Relaxed structures: In(101) on V2C(111) (ζ-Fe2N structure)

The metal film is strained to fit the substrate, and the learned potential PET-MAD placed it. DFT then relaxed the substrate's upper half and the film's two nearest planes, with the rest of the film rigid.

The strained film alone (40 In atoms), relaxed in r2SCAN+rVV10:
40
Lattice="6.7244 0 0 0.6934 13.2645 0 0 0 29.4966" pbc="T T F"
In 3.059 8.614 14.716
In 1.563 5.862 14.806
In 4.947 5.865 14.828
In 6.405 8.664 14.756
In 5.466 0.548 15.627
In 2.078 0.592 15.667
In 1.286 11.122 15.72
In 4.609 11.175 15.781
In 6.585 3.38 15.942
In 3.215 3.395 15.967
In 3.754 7.239 17.432
In 0.394 7.213 17.458
In 2.06 9.646 18.447
In 1.17 1.942 18.492
In 4.541 1.929 18.485
In 2.177 4.893 18.508
In 5.527 4.878 18.503
In 5.447 9.642 18.46
In 3.557 12.426 18.493
In 6.909 12.438 18.456
In 3.221 1.077 21.249
In 6.583 1.077 21.249
In 1.343 3.73 21.249
In 4.705 3.73 21.249
In 2.826 6.383 21.249
In 6.188 6.383 21.249
In 0.948 9.036 21.249
In 4.31 9.036 21.249
In 2.431 11.688 21.249
In 5.793 11.688 21.249
In 1.436 0.278 23.948
In 4.798 0.278 23.948
In 2.92 2.931 23.948
In 6.282 2.931 23.948
In 1.041 5.584 23.948
In 4.403 5.584 23.948
In 2.525 8.237 23.948
In 5.887 8.237 23.948
In 0.646 10.89 23.948
In 4.008 10.89 23.948

The substrate's slab alone (24 C and 48 V atoms), relaxed in r2SCAN+rVV10:
72
Lattice="6.7244 0 0 0.6934 13.2645 0 0 0 29.4966" pbc="T T F"
V 2.548 0.775 5.5
V 6.256 7.407 5.5
V 5.268 0.414 6.039
V 2.252 7.047 6.039
C 3.93 1.931 6.113
C 2.402 5.074 6.149
C 0.915 8.563 6.113
C 6.111 11.706 6.149
V 4.353 5.203 6.28
V 1.338 11.836 6.28
V 0.477 4.966 6.545
V 4.186 11.598 6.545
C 0.525 3.021 6.844
V 2.511 3.2 6.836
C 4.234 9.653 6.844
V 6.22 9.832 6.836
C 5.784 6.359 6.992
C 2.768 12.991 6.992
V 5.3 2.971 7.198
V 2.284 9.604 7.198
V 0.631 1.109 7.429
V 4.34 7.741 7.429
V 3.469 0.838 7.928
V 0.453 7.47 7.928
V 2.506 5.711 8.219
V 6.215 12.343 8.219
V 5.359 5.434 8.692
V 2.343 12.066 8.692
V 0.711 3.531 8.929
V 4.42 10.163 8.929
C 0.234 0.142 9.151
C 5.45 3.458 9.151
C 3.943 6.774 9.151
C 2.435 10.09 9.151
V 3.465 3.301 9.323
V 7.174 9.933 9.323
V 5.577 1.538 9.69
V 2.562 8.17 9.69
C 3.603 1.375 9.874
C 2.1 4.676 9.863
C 0.588 8.007 9.874
C 5.809 11.309 9.863
V 1.615 1.29 10.08
V 5.324 7.922 10.08
V 0.682 6.026 10.328
V 4.391 12.658 10.328
V 3.525 5.752 10.801
V 7.233 12.384 10.801
V 5.581 3.99 11.092
V 2.566 10.623 11.092
V 1.695 3.717 11.589
V 5.404 10.349 11.589
V 3.751 1.855 11.822
V 0.736 8.487 11.822
C 6.977 5.101 12.026
C 3.962 11.734 12.026
V 6.539 1.627 12.181
C 1.8 1.806 12.172
V 3.524 8.259 12.181
C 5.508 8.438 12.172
V 5.558 6.493 12.466
V 2.542 13.126 12.466
V 1.682 6.256 12.743
V 5.391 12.889 12.743
C 5.122 2.895 12.907
C 3.633 6.386 12.87
C 2.107 9.527 12.907
C 7.342 13.018 12.87
V 3.783 4.413 12.973
V 0.768 11.046 12.973
V 6.51 4.047 13.516
V 3.495 10.679 13.516

The strained film alone (40 In atoms), relaxed in r2SCAN+rVV10:
40
Lattice="6.7244 0 0 0.6934 13.2645 0 0 0 29.4966" pbc="T T F"
In 1.757 0.699 15.497
In 5.119 0.699 15.497
In 3.241 3.352 15.497
In 6.603 3.352 15.497
In 1.362 6.005 15.497
In 4.724 6.005 15.497
In 2.846 8.658 15.497
In 6.208 8.658 15.497
In 0.967 11.311 15.497
In 4.329 11.311 15.497
In 1.439 2.579 18.325
In 4.801 2.579 18.325
In 2.923 5.232 18.325
In 6.285 5.232 18.325
In 1.044 7.885 18.325
In 4.406 7.885 18.325
In 2.528 10.538 18.325
In 5.89 10.538 18.325
In 4.011 13.191 18.325
In 7.373 13.191 18.325
In 3.02 1.753 21.107
In 6.383 1.753 21.107
In 1.142 4.406 21.107
In 4.504 4.406 21.107
In 2.625 7.059 21.107
In 5.988 7.059 21.107
In 0.747 9.712 21.107
In 4.109 9.712 21.107
In 2.23 12.365 21.107
In 5.592 12.365 21.107
In 1.235 0.955 23.806
In 4.598 0.955 23.806
In 2.719 3.608 23.806
In 6.081 3.608 23.806
In 0.84 6.261 23.806
In 4.203 6.261 23.806
In 2.324 8.914 23.806
In 5.686 8.914 23.806
In 3.807 11.567 23.806
In 7.17 11.567 23.806
